Relaxed structures: amorphous La0.9Hf0.1O1.55 on 4H-SiC

The learned potential PET-MAD made the insulator by melting and quenching. DFT then relaxed each cell, the stacks only partly.

A periodic stack with two interfaces, and hydrogen caps where the channel is cut (C120H24Hf3La30O63Si120), relaxed in r2SCAN:
360
Lattice="9.2284 5.328 0 -9.2284 5.328 0 0 0 45.9032" pbc="T T T"
Si 6.164 5.335 0.008
Si -3.087 5.362 0.042
Si -1.525 7.998 0.532
C -3.082 1.787 0.584
C 0.015 1.756 0.58
C 3.098 1.821 0.562
C -7.665 4.435 0.584
C -4.615 4.445 0.599
C -1.564 4.428 0.645
C 1.517 4.464 0.565
C 4.623 4.465 0.636
C 3.078 7.116 0.589
C 7.716 4.46 0.659
C -3.08 7.127 0.714
C 0.011 7.096 0.672
Si -3.087 1.783 2.48
Si 0.01 1.771 2.479
Si 3.076 1.789 2.474
Si -7.677 4.441 2.481
Si -4.615 4.428 2.487
Si -1.543 4.427 2.511
Si 1.533 4.438 2.477
Si 4.607 4.448 2.507
Si 3.084 7.111 2.479
Si 7.696 4.457 2.572
Si -3.089 7.102 2.592
Si 0.015 7.095 2.576
C -1.538 0.888 3.142
C 1.538 0.888 3.142
C -6.152 3.552 3.142
C -3.076 3.552 3.142
C 0 3.552 3.142
C 3.076 3.552 3.142
C 6.152 3.552 3.142
C -4.614 6.216 3.142
C -1.538 6.216 3.142
C 1.538 6.216 3.142
C 4.614 6.216 3.142
C 0 8.88 3.142
Si -1.538 0.888 5.036
Si 1.538 0.888 5.036
Si -6.152 3.552 5.036
Si -3.076 3.552 5.036
Si 0 3.552 5.036
Si 3.076 3.552 5.036
Si 6.152 3.552 5.036
Si -4.614 6.216 5.036
Si -1.538 6.216 5.036
Si 1.538 6.216 5.036
Si 4.614 6.216 5.036
Si 0 8.88 5.036
C -3.076 1.776 5.666
C 0 1.776 5.666
C 3.076 1.776 5.666
C -7.69 4.44 5.666
C -4.614 4.44 5.666
C -1.538 4.44 5.666
C 1.538 4.44 5.666
C 4.614 4.44 5.666
C 7.69 4.44 5.666
C -3.076 7.104 5.666
C 0 7.104 5.666
C 3.076 7.104 5.666
Si -3.076 1.776 7.554
Si 0 1.776 7.554
Si 3.076 1.776 7.554
Si -7.69 4.44 7.554
Si -4.614 4.44 7.554
Si -1.538 4.44 7.554
Si 1.538 4.44 7.554
Si 4.614 4.44 7.554
Si 7.69 4.44 7.554
Si -3.076 7.104 7.554
Si 0 7.104 7.554
Si 3.076 7.104 7.554
C 0 0 8.178
C -4.614 2.664 8.178
C -1.538 2.664 8.178
C 1.538 2.664 8.178
C 4.614 2.664 8.178
C -6.152 5.328 8.178
C -3.076 5.328 8.178
C 0 5.328 8.178
C 3.076 5.328 8.178
C 6.152 5.328 8.178
C -1.538 7.992 8.178
C 1.538 7.992 8.178
Si 0 0 10.071
Si -4.614 2.664 10.071
Si -1.538 2.664 10.071
Si 1.538 2.664 10.071
Si 4.614 2.664 10.071
Si -6.152 5.328 10.071
Si -3.076 5.328 10.071
Si 0 5.328 10.071
Si 3.076 5.328 10.071
Si 6.152 5.328 10.071
Si -1.538 7.992 10.071
Si 1.538 7.992 10.071
C -3.076 1.776 10.702
C 0 1.776 10.702
C 3.076 1.776 10.702
C -7.69 4.44 10.702
C -4.614 4.44 10.702
C -1.538 4.44 10.702
C 1.538 4.44 10.702
C 4.614 4.44 10.702
C 7.69 4.44 10.702
C -3.076 7.104 10.702
C 0 7.104 10.702
C 3.076 7.104 10.702
H -3.076 1.776 11.772
H 0 1.776 11.772
H 3.076 1.776 11.772
H -7.69 4.44 11.772
H -4.614 4.44 11.772
H -1.538 4.44 11.772
H 1.538 4.44 11.772
H 4.614 4.44 11.772
H 7.69 4.44 11.772
H -3.076 7.104 11.772
H 0 7.104 11.772
H 3.076 7.104 11.772
H -3.076 1.776 15.632
H 0 1.776 15.632
H 3.076 1.776 15.632
H -7.69 4.44 15.632
H -4.614 4.44 15.632
H -1.538 4.44 15.632
H 1.538 4.44 15.632
H 4.614 4.44 15.632
H 7.69 4.44 15.632
H -3.076 7.104 15.632
H 0 7.104 15.632
H 3.076 7.104 15.632
C -3.076 1.776 16.702
C 0 1.776 16.702
C 3.076 1.776 16.702
C -7.69 4.44 16.702
C -4.614 4.44 16.702
C -1.538 4.44 16.702
C 1.538 4.44 16.702
C 4.614 4.44 16.702
C 7.69 4.44 16.702
C -3.076 7.104 16.702
C 0 7.104 16.702
C 3.076 7.104 16.702
Si 0 0 17.333
Si -4.614 2.664 17.333
Si -1.538 2.664 17.333
Si 1.538 2.664 17.333
Si 4.614 2.664 17.333
Si -6.152 5.328 17.333
Si -3.076 5.328 17.333
Si 0 5.328 17.333
Si 3.076 5.328 17.333
Si 6.152 5.328 17.333
Si -1.538 7.992 17.333
Si 1.538 7.992 17.333
C 0 0 19.227
C -4.614 2.664 19.227
C -1.538 2.664 19.227
C 1.538 2.664 19.227
C 4.614 2.664 19.227
C -6.152 5.328 19.227
C -3.076 5.328 19.227
C 0 5.328 19.227
C 3.076 5.328 19.227
C 6.152 5.328 19.227
C -1.538 7.992 19.227
C 1.538 7.992 19.227
Si -3.076 1.776 19.85
Si 0 1.776 19.85
Si 3.076 1.776 19.85
Si -7.69 4.44 19.85
Si -4.614 4.44 19.85
Si -1.538 4.44 19.85
Si 1.538 4.44 19.85
Si 4.614 4.44 19.85
Si 7.69 4.44 19.85
Si -3.076 7.104 19.85
Si 0 7.104 19.85
Si 3.076 7.104 19.85
C -3.076 1.776 21.738
C 0 1.776 21.738
C 3.076 1.776 21.738
C -7.69 4.44 21.738
C -4.614 4.44 21.738
C -1.538 4.44 21.738
C 1.538 4.44 21.738
C 4.614 4.44 21.738
C 7.69 4.44 21.738
C -3.076 7.104 21.738
C 0 7.104 21.738
C 3.076 7.104 21.738
Si -1.538 0.888 22.368
Si 1.538 0.888 22.368
Si -6.152 3.552 22.368
Si -3.076 3.552 22.368
Si 0 3.552 22.368
Si 3.076 3.552 22.368
Si 6.152 3.552 22.368
Si -4.614 6.216 22.368
Si -1.538 6.216 22.368
Si 1.538 6.216 22.368
Si 4.614 6.216 22.368
Si 0 8.88 22.368
C -1.538 0.888 24.262
C 1.538 0.888 24.262
C -6.152 3.552 24.262
C -3.076 3.552 24.262
C 0 3.552 24.262
C 3.076 3.552 24.262
C 6.152 3.552 24.262
C -4.614 6.216 24.262
C -1.538 6.216 24.262
C 1.538 6.216 24.262
C 4.614 6.216 24.262
C 0 8.88 24.262
Si -4.622 4.446 24.821
Si 3.063 7.102 24.837
Si 0.001 1.776 24.937
Si -1.532 4.442 24.905
Si 1.544 4.437 24.91
Si 4.62 4.434 24.882
Si -6.152 7.096 24.927
Si -3.065 7.107 24.899
Si -0.007 7.106 24.916
Si 6.16 7.098 24.856
Si -1.532 9.753 24.932
Si 1.52 9.762 24.908
C -4.643 4.429 26.697
C 4.637 4.442 26.738
C 3.058 7.101 26.731
C -1.552 4.439 26.795
C 1.563 4.443 26.8
C -6.137 7.067 26.85
C -3.066 7.096 26.77
C -0.004 7.086 26.8
C 6.156 7.09 26.802
C -1.524 9.739 26.836
C 1.497 9.729 26.783
C -0.013 1.771 26.862
Si 4.595 7.987 26.981
Si 1.553 2.672 27.447
Si 4.659 2.69 27.393
Si -6.202 5.226 27.416
Si -3.127 5.321 27.353
Si 0.008 5.32 27.428
Si 3.136 5.336 27.396
Si 6.167 5.285 27.427
Si -1.554 2.693 27.477
Si -1.533 7.947 27.511
Si 1.521 7.957 27.451
Si 0.002 10.625 27.526
O -3.412 5.24 28.937
O 4.769 2.845 29.009
O -6.232 4.963 29.014
O 6.23 5.369 29.047
O 3.311 5.54 28.977
O -1.713 2.716 29.117
O 1.6 2.722 29.087
O -0.01 5.27 29.054
O 1.593 7.806 29.062
O -1.558 7.863 29.153
O 0.067 10.609 29.173
La -5.769 6.775 30.251
La -1.901 5.423 30.512
La 5.463 7.101 30.453
La -0.105 1.883 30.648
La 1.829 5.014 30.603
La 6.293 3.701 30.761
La 1.025 8.898 30.907
O 4.454 5.306 31.555
O -3.767 6.777 31.607
O -0.389 4.092 31.712
O 2.22 2.902 31.817
O -3.312 3.629 31.755
O 7.321 6.301 31.83
O -7.004 5.525 32.053
O 1.526 6.809 32.172
O -1.036 8.611 32.227
La -4.527 5.063 33.027
Hf 2.039 1.863 33.529
La 3.586 5.521 33.599
La -1.475 3.243 33.654
La -0.378 6.768 33.895
O 0.183 1.506 34.011
La 7.901 4.931 34.016
O -2.634 5.209 34.198
O 2.747 3.464 34.616
O 5.592 4.887 34.588
O -5.961 6.064 34.643
O 4.098 7.485 34.802
O 0.023 4.779 34.883
O 0.402 8.842 34.868
O -2.003 2.496 35.968
La -6.282 3.85 36.015
O -1.512 7.128 36.105
La 4.167 2.497 36.266
La 5.465 6.343 36.463
La -2.279 4.927 36.624
O 7.827 4.834 36.652
La 1.499 4.768 36.767
O 1.467 7.189 36.818
Hf -0.219 8.489 36.854
O -4.606 5.61 37.013
La -0.062 1.524 37.391
O 2.166 2.426 37.416
O 3.995 4.657 37.413
O 1.394 9.802 37.668
O 4.258 8.072 37.83
O -0.444 4.091 37.888
O -0.535 7.934 38.845
O -1.528 1.045 39.087
O -2.852 4.966 39.241
O 1.862 5.409 39.18
La -5.062 5.731 39.238
La 2.175 7.817 39.158
O -4.459 8.051 39.432
Hf 3.598 4.394 39.527
La -3.244 2.613 39.621
La 7.044 4.168 39.606
La -0.639 5.615 39.819
O 4.964 5.705 39.981
O -5.297 3.827 40.647
O 1.499 7.36 41.375
O -0.3 4.047 41.575
O 3.226 4.195 41.55
O -7.441 6.008 41.698
O -2.705 2.157 41.797
O 7.334 4.514 41.799
O -1.842 6.648 41.767
La -0.46 1.317 42.489
La 2.446 9.191 42.623
La 1.344 5.45 42.703
La 5.016 5.93 42.657
La 3.223 2.133 42.8
La -2.313 4.345 42.773
La -1.789 8.144 43.32
O 4.562 8.002 44.126
O 1.49 2.724 44.164
O 3.174 5.325 44.234
O -6.094 5.441 44.232
O 1.348 7.825 44.245
O -0.018 10.444 44.206
O -1.466 2.675 44.25
O 6.34 5.201 44.308
O -0.309 5.469 44.288
O -4.274 8.108 44.263
O -3.094 5.67 44.369
Si -4.625 2.677 45.77
Si 1.523 2.687 45.815
Si 0.042 10.627 45.825
Si -1.527 2.654 45.871
Si 4.671 2.724 45.875
Si -0.076 5.327 45.889
Si 3.091 5.345 45.863
Si -6.123 5.36 45.854
Si 1.534 7.975 45.853

A periodic stack with two interfaces, and hydrogen caps where the channel is cut (C120H24Hf3La30O63Si120), relaxed in r2SCAN:
360
Lattice="9.2284 5.328 0 -9.2284 5.328 0 0 0 46.0881" pbc="T T T"
Si -0.007 0.053 0.018
Si -3.064 5.312 0.01
Si -4.585 7.904 0.003
Si -1.53 7.969 -0.004
Si 1.575 2.637 0.054
Si -6.172 5.319 0.543
C 6.132 7.099 0.527
C -0.002 1.801 0.645
C -1.527 4.428 0.579
C 1.534 4.428 0.595
C 4.623 4.392 0.573
C 7.691 4.442 0.586
C 0.014 7.085 0.584
C 3.062 7.089 0.58
C 1.513 9.747 0.634
C -4.617 4.424 0.661
C -6.133 7.096 0.736
C -3.053 7.076 0.655
Si -0.011 1.788 2.512
Si -1.526 4.441 2.478
Si 1.527 4.443 2.487
Si 4.623 4.432 2.479
Si 7.682 4.445 2.485
Si -3.064 7.102 2.517
Si 0.007 7.091 2.476
Si 3.072 7.093 2.478
Si 6.147 7.096 2.458
Si 3.082 1.788 2.603
Si -4.602 4.43 2.574
Si 1.521 9.753 2.565
C -1.538 0.888 3.142
C 1.538 0.888 3.142
C -6.152 3.552 3.142
C -3.076 3.552 3.142
C 0 3.552 3.142
C 3.076 3.552 3.142
C 6.152 3.552 3.142
C -4.614 6.216 3.142
C -1.538 6.216 3.142
C 1.538 6.216 3.142
C 4.614 6.216 3.142
C 0 8.88 3.142
Si -1.538 0.888 5.036
Si 1.538 0.888 5.036
Si -6.152 3.552 5.036
Si -3.076 3.552 5.036
Si 0 3.552 5.036
Si 3.076 3.552 5.036
Si 6.152 3.552 5.036
Si -4.614 6.216 5.036
Si -1.538 6.216 5.036
Si 1.538 6.216 5.036
Si 4.614 6.216 5.036
Si 0 8.88 5.036
C -3.076 1.776 5.666
C 0 1.776 5.666
C 3.076 1.776 5.666
C -7.69 4.44 5.666
C -4.614 4.44 5.666
C -1.538 4.44 5.666
C 1.538 4.44 5.666
C 4.614 4.44 5.666
C 7.69 4.44 5.666
C -3.076 7.104 5.666
C 0 7.104 5.666
C 3.076 7.104 5.666
Si -3.076 1.776 7.554
Si 0 1.776 7.554
Si 3.076 1.776 7.554
Si -7.69 4.44 7.554
Si -4.614 4.44 7.554
Si -1.538 4.44 7.554
Si 1.538 4.44 7.554
Si 4.614 4.44 7.554
Si 7.69 4.44 7.554
Si -3.076 7.104 7.554
Si 0 7.104 7.554
Si 3.076 7.104 7.554
C 0 0 8.178
C -4.614 2.664 8.178
C -1.538 2.664 8.178
C 1.538 2.664 8.178
C 4.614 2.664 8.178
C -6.152 5.328 8.178
C -3.076 5.328 8.178
C 0 5.328 8.178
C 3.076 5.328 8.178
C 6.152 5.328 8.178
C -1.538 7.992 8.178
C 1.538 7.992 8.178
Si 0 0 10.071
Si -4.614 2.664 10.071
Si -1.538 2.664 10.071
Si 1.538 2.664 10.071
Si 4.614 2.664 10.071
Si -6.152 5.328 10.071
Si -3.076 5.328 10.071
Si 0 5.328 10.071
Si 3.076 5.328 10.071
Si 6.152 5.328 10.071
Si -1.538 7.992 10.071
Si 1.538 7.992 10.071
C -3.076 1.776 10.702
C 0 1.776 10.702
C 3.076 1.776 10.702
C -7.69 4.44 10.702
C -4.614 4.44 10.702
C -1.538 4.44 10.702
C 1.538 4.44 10.702
C 4.614 4.44 10.702
C 7.69 4.44 10.702
C -3.076 7.104 10.702
C 0 7.104 10.702
C 3.076 7.104 10.702
H -3.076 1.776 11.772
H 0 1.776 11.772
H 3.076 1.776 11.772
H -7.69 4.44 11.772
H -4.614 4.44 11.772
H -1.538 4.44 11.772
H 1.538 4.44 11.772
H 4.614 4.44 11.772
H 7.69 4.44 11.772
H -3.076 7.104 11.772
H 0 7.104 11.772
H 3.076 7.104 11.772
H -3.076 1.776 15.632
H 0 1.776 15.632
H 3.076 1.776 15.632
H -7.69 4.44 15.632
H -4.614 4.44 15.632
H -1.538 4.44 15.632
H 1.538 4.44 15.632
H 4.614 4.44 15.632
H 7.69 4.44 15.632
H -3.076 7.104 15.632
H 0 7.104 15.632
H 3.076 7.104 15.632
C -3.076 1.776 16.702
C 0 1.776 16.702
C 3.076 1.776 16.702
C -7.69 4.44 16.702
C -4.614 4.44 16.702
C -1.538 4.44 16.702
C 1.538 4.44 16.702
C 4.614 4.44 16.702
C 7.69 4.44 16.702
C -3.076 7.104 16.702
C 0 7.104 16.702
C 3.076 7.104 16.702
Si 0 0 17.333
Si -4.614 2.664 17.333
Si -1.538 2.664 17.333
Si 1.538 2.664 17.333
Si 4.614 2.664 17.333
Si -6.152 5.328 17.333
Si -3.076 5.328 17.333
Si 0 5.328 17.333
Si 3.076 5.328 17.333
Si 6.152 5.328 17.333
Si -1.538 7.992 17.333
Si 1.538 7.992 17.333
C 0 0 19.227
C -4.614 2.664 19.227
C -1.538 2.664 19.227
C 1.538 2.664 19.227
C 4.614 2.664 19.227
C -6.152 5.328 19.227
C -3.076 5.328 19.227
C 0 5.328 19.227
C 3.076 5.328 19.227
C 6.152 5.328 19.227
C -1.538 7.992 19.227
C 1.538 7.992 19.227
Si -3.076 1.776 19.85
Si 0 1.776 19.85
Si 3.076 1.776 19.85
Si -7.69 4.44 19.85
Si -4.614 4.44 19.85
Si -1.538 4.44 19.85
Si 1.538 4.44 19.85
Si 4.614 4.44 19.85
Si 7.69 4.44 19.85
Si -3.076 7.104 19.85
Si 0 7.104 19.85
Si 3.076 7.104 19.85
C -3.076 1.776 21.738
C 0 1.776 21.738
C 3.076 1.776 21.738
C -7.69 4.44 21.738
C -4.614 4.44 21.738
C -1.538 4.44 21.738
C 1.538 4.44 21.738
C 4.614 4.44 21.738
C 7.69 4.44 21.738
C -3.076 7.104 21.738
C 0 7.104 21.738
C 3.076 7.104 21.738
Si -1.538 0.888 22.369
Si 1.538 0.888 22.369
Si -6.152 3.552 22.369
Si -3.076 3.552 22.369
Si 0 3.552 22.369
Si 3.076 3.552 22.369
Si 6.152 3.552 22.369
Si -4.614 6.216 22.369
Si -1.538 6.216 22.369
Si 1.538 6.216 22.369
Si 4.614 6.216 22.369
Si 0 8.88 22.369
C -1.538 0.888 24.262
C 1.538 0.888 24.262
C -6.152 3.552 24.262
C -3.076 3.552 24.262
C 0 3.552 24.262
C 3.076 3.552 24.262
C 6.152 3.552 24.262
C -4.614 6.216 24.262
C -1.538 6.216 24.262
C 1.538 6.216 24.262
C 4.614 6.216 24.262
C 0 8.88 24.262
Si -3.079 1.777 24.905
Si 0 1.787 24.876
Si 3.07 1.773 24.899
Si -7.684 4.442 24.889
Si -4.613 4.43 24.915
Si -1.537 4.439 24.891
Si 1.534 4.448 24.879
Si 4.618 4.45 24.883
Si -3.088 7.095 24.895
Si 0.001 7.098 24.897
Si 3.071 7.113 24.904
Si -1.525 9.764 24.9
C 0.001 1.829 26.744
C 3.055 1.783 26.797
C -4.609 4.41 26.828
C -1.537 4.439 26.774
C -7.672 4.459 26.763
C 1.532 4.476 26.755
C 4.628 4.484 26.764
C -3.128 7.084 26.792
C -0.015 7.09 26.792
C 3.048 7.133 26.802
C 6.153 7.101 26.802
C -1.487 9.756 26.808
Si 0.068 0.084 27.36
Si -1.539 2.663 27.412
Si 1.526 2.724 27.379
Si 4.568 2.72 27.383
Si -6.137 5.321 27.433
Si -3.071 5.284 27.419
Si -0.02 5.322 27.427
Si 6.208 5.326 27.394
Si 3.068 5.359 27.351
Si -1.575 7.934 27.377
Si 1.489 8.029 27.432
Si 4.606 7.95 27.489
O 0.226 0.305 28.981
O -1.537 2.702 29.045
O 1.525 2.931 29.015
O 4.461 2.892 29.002
O 6.36 5.258 29.033
O 3.016 5.366 29.012
O -1.687 7.776 29.003
O -2.968 5.165 29.084
O -0.047 5.207 29.101
O -6.09 5.294 29.085
O 4.534 7.8 29.133
O 1.346 8.161 29.065
La -0.761 9.404 30.196
Hf 1.579 4.702 30.326
Hf -1.708 4.106 30.415
La -3.613 7.009 30.457
La 2.019 1.337 30.584
La 4.815 5.298 30.575
La 2.963 8.565 30.639
O 3.014 3.635 31.395
O 0.063 3.849 31.5
O 6.368 3.799 31.499
O 1.881 6.33 31.495
O 1.131 9.94 31.512
O -2.009 5.807 31.741
O -5.254 5.823 31.802
O -2.688 3.114 31.881
La 0.013 5.976 33.133
La -3.813 4.856 33.312
La -0.895 2.42 33.49
O -5.778 3.389 33.545
O 1.341 1.744 33.801
La -7.825 4.7 33.819
La -2.437 8.977 33.765
La 3.192 3.178 33.875
O 7.983 5.569 34.067
O -0.064 8.108 34.148
O 4.808 5.132 34.161
O -3.907 7.116 34.341
O -1.546 4.634 34.446
O 1.708 4.963 34.382
La 3.22 6.691 34.756
O -1.129 2.433 35.958
O -7.965 4.9 36.202
O 3.201 2.507 36.336
La 6.346 6.077 36.284
O -2.511 9.038 36.352
Hf -1.324 4.475 36.511
La -0.255 8.551 36.641
La 1.105 1.776 36.71
O -0.675 6.339 36.843
O 4.25 6.796 36.755
La -3.859 7.12 36.754
O -3.111 4.715 37.197
O -0.111 3.932 38.118
O 6.754 6.132 38.511
O -2.951 7.056 38.977
O -0.329 8.777 38.969
O 1.143 1.506 39.085
O 4.344 4.326 39.232
La 4.098 6.825 39.309
O -5.867 3.843 39.386
La 2.22 3.748 39.514
La -0.393 6.328 39.455
La -1.292 2.372 39.696
La 6.553 3.939 39.675
O 1.877 6.03 39.728
La -3.842 4.944 39.812
La -7.803 4.713 39.972
O -3.449 2.705 40.493
O -1.541 4.763 40.769
O -1.215 0.948 41.605
O -0.083 7.353 41.733
O 2.031 3.696 41.789
O -4.356 5.727 41.927
O 4.112 6.09 41.866
O -2.793 8.644 41.894
O -7.549 5.365 42.177
La 1.776 6.265 42.743
La -2.076 6.243 42.803
La 5.902 7.212 42.818
La 0.461 2.211 42.923
La 4.344 3.877 42.864
La -0.663 9.415 42.914
La -5.674 5.251 43.582
O 0.014 5.337 44.305
O 6.106 5.263 44.315
O -1.477 2.629 44.357
O -4.787 2.917 44.396
O 3.095 5.26 44.433
O 1.506 8.112 44.356
O 0.107 0.181 44.505
O -3.233 5.217 44.495
O -4.661 7.585 44.496
O -1.572 7.928 44.464
O 1.869 2.443 44.564
Si 0.005 5.315 45.95
Si -1.533 2.664 45.994
Si 6.143 5.299 45.964
Si 1.527 7.973 45.982
Si 4.565 7.994 46.013
Si 3.079 5.291 46.052
